Relaxed structures from a DFT study of a regular Si-Si bond near the interface of SiO2 on Si(001) (model 3)

They can include metastable forms and reference structures, such as a clean host or a free molecule. Learned potentials proposed many of the starting structures, and made any amorphous part.

A reaction's end (H8O70Si133), relaxed in HSE06:
211
Lattice="10.8886 0 0 0 10.8886 0 0.5359 0.1607 30.0152" pbc="T T T"
O 2.827 8.213 0.164
O 8.325 2.736 0.271
Si 1.67 7.125 0.612
Si 3.943 9.337 0.634
Si 1.301 1.321 0.722
Si 4.43 4.136 0.651
Si 7.261 1.591 0.794
Si 9.437 3.807 0.849
Si 7.478 7.409 0.789
Si 9.166 9.133 0.759
Si 2.842 5.441 1.85
Si 5.596 8.239 1.946
Si 2.839 0.055 1.971
Si 8.339 5.55 1.988
Si 0.112 8.233 1.978
Si 5.694 2.797 2.075
Si 8.321 10.874 2.106
Si 0.062 2.653 2.177
Si 4.241 1.406 3.328
Si 1.512 4.117 3.319
Si 4.243 6.791 3.26
Si 1.478 9.591 3.35
Si 7.003 4.192 3.409
Si 9.737 6.818 3.384
Si 6.861 9.592 3.409
Si 9.655 1.298 3.518
Si 2.877 8.179 4.63
Si 2.877 2.765 4.684
Si 0.19 5.461 4.734
Si 5.577 5.499 4.717
Si 8.3 8.196 4.686
Si 5.553 0.068 4.76
Si 8.318 2.767 4.755
Si 0.172 10.879 4.806
Si 1.529 1.404 6.081
Si 6.942 1.419 6.097
Si 4.232 4.12 6.06
Si 9.707 4.103 6.089
Si 1.547 6.842 6.056
Si 6.95 6.849 6.071
Si 4.199 9.541 6.053
Si 9.659 9.529 6.091
Si 8.321 0.041 7.428
Si 0.166 2.744 7.449
Si 5.589 2.777 7.432
Si 2.891 5.482 7.427
Si 8.321 5.47 7.41
Si 0.157 8.179 7.412
Si 5.584 8.21 7.423
Si 2.864 10.909 7.421
Si 4.233 1.394 8.751
Si 9.684 1.388 8.811
Si 1.531 4.114 8.779
Si 6.967 4.12 8.788
Si 4.244 6.839 8.803
Si 9.687 6.826 8.758
Si 1.5 9.548 8.779
Si 6.954 9.571 8.77
Si 5.596 0.062 10.099
Si 2.9 2.75 10.12
Si 11.05 5.477 10.105
Si 2.862 8.201 10.149
Si 8.312 8.179 10.099
Si 8.316 2.762 10.161
Si 5.625 5.481 10.152
Si 11.041 10.892 10.154
Si 4.264 9.586 11.45
Si 1.558 1.372 11.465
Si 6.917 1.403 11.501
Si 4.264 4.107 11.489
Si 9.692 4.16 11.479
Si 1.499 6.809 11.498
Si 6.987 6.842 11.516
Si 9.65 9.512 11.478
Si 11.092 2.782 12.74
Si 2.923 5.477 12.831
Si 10.979 8.129 12.848
Si 5.611 8.239 12.811
Si 2.951 10.933 12.838
Si 8.248 10.861 12.791
Si 5.602 2.788 12.909
Si 8.361 5.507 12.904
Si 9.643 1.428 13.944
Si 1.562 9.485 14.042
Si 1.569 4.08 14.143
Si 4.272 6.894 14.169
Si 4.275 1.392 14.286
Si 6.982 4.175 14.264
Si 6.926 9.532 14.265
Si 9.66 6.839 14.382
Si 10.843 10.726 15.111
H 9.82 9.671 15.343
Si 8.375 2.692 15.442
Si 2.791 8.141 15.508
Si 2.984 2.854 15.606
Si 11.103 5.362 15.55
Si 5.693 5.668 15.579
Si 8.152 8.15 15.745
Si 5.607 10.898 15.662
O 0.41 0.393 16.564
Si 10.094 3.606 16.711
Si 4.181 4.467 16.761
Si 3.955 9.646 16.826
Si 7.33 1.16 16.873
O 2.192 2.197 16.902
Si 1.796 6.466 16.889
Si 0.647 1.836 17.243
Si 6.726 7.025 17.246
O 8.506 0.101 17.341
O 3.015 5.473 17.331
Si 8.88 9.408 17.548
H 3.031 10.598 17.493
O 10.38 8.87 17.918
O 5.009 3.869 18.027
H 9.658 4.02 18.056
O 6.83 1.974 18.197
O 1.151 6.945 18.301
Si 5.184 8.478 18.373
O 0.407 1.575 18.8
Si 6.298 3.358 18.847
O 9.509 6.431 18.832
O 7.504 4.445 18.913
Si 10.676 7.578 18.884
O 8.171 8.982 18.963
Si 7.937 6.025 19.091
H 7.356 9.456 19.191
O 5.751 9.795 19.258
O 4.578 7.495 19.537
Si 10.878 1.23 20.295
O 5.757 3.064 20.327
O 10.967 8.072 20.393
O 9.267 1.071 20.515
O 7.72 6.318 20.691
O 0.643 10.687 20.704
Si 5.527 10.341 20.787
O 4.608 0.76 20.879
O 3.178 2.909 21.051
O 0.533 2.457 21.162
Si 4.459 7.605 21.153
Si 4.663 2.334 21.254
O 6.994 10.716 21.328
Si 10.897 9.354 21.37
O 2.96 7.158 21.534
Si 8.537 0.144 21.638
O 1.51 4.846 21.634
O 4.792 9.14 21.582
O 9.344 9.64 21.733
Si 1.774 3.239 21.807
O 5.502 6.656 21.925
Si 7.009 6.116 22.134
Si 2.292 6.002 22.442
O 6.986 4.561 22.606
O 0.812 9.064 22.732
O 5.202 2.567 22.764
O 8.648 0.91 23.042
O 3.501 5.234 23.188
O 1.782 2.714 23.325
O 7.699 6.965 23.334
Si 6.218 3.522 23.59
O 1.357 6.659 23.573
H 2.241 3.206 24.01
Si 0.658 8.056 23.977
O 10.004 7.759 24.252
O 7.218 2.58 24.431
Si 8.081 1.219 24.507
O 5.392 4.378 24.687
Si 3.974 5.131 24.714
Si 8.562 7.231 24.679
O 7.171 10.842 24.983
O 1.32 8.691 25.286
O 2.816 4.227 25.406
O 4.1 6.594 25.357
O 9.349 1.473 25.479
O 8.713 5.838 25.507
O 7.929 8.381 25.639
O 5.428 8.869 25.79
H 2.851 10.614 25.87
Si 6.883 9.576 25.957
O 0.775 2.723 26.207
Si 2.137 9.467 26.44
Si 4.542 7.684 26.466
Si 10.159 2.259 26.629
Si 2.057 3.581 26.676
O 9.346 3.628 26.962
Si 8.971 5.209 26.976
O 3.215 8.399 27.057
O 3.132 2.62 27.397
O 5.301 4.17 27.447
O 6.958 10.186 27.463
O 1.652 4.797 27.643
O 5.387 6.854 27.581
O 1.103 10.001 27.564
O 10.198 6.034 27.672
O 5.404 1.463 27.759
O 7.61 5.396 27.821
O 10.323 1.199 27.851
Si 4.595 2.83 28.044
Si 6.032 5.465 28.12
Si 6.172 0.244 28.515
Si 0.576 5.554 28.571
Si 11.022 10.806 28.573
O 9.937 9.771 29.2
O 1.365 6.753 29.311
O 5.108 10.211 29.314
H 7.74 7.316 29.373
O 7.219 0.941 29.517
O 4.454 3.125 29.63
O 10.889 4.489 29.627
O 5.8 5.367 29.726
H 2.399 2.427 29.774
O 0.952 0.412 29.869
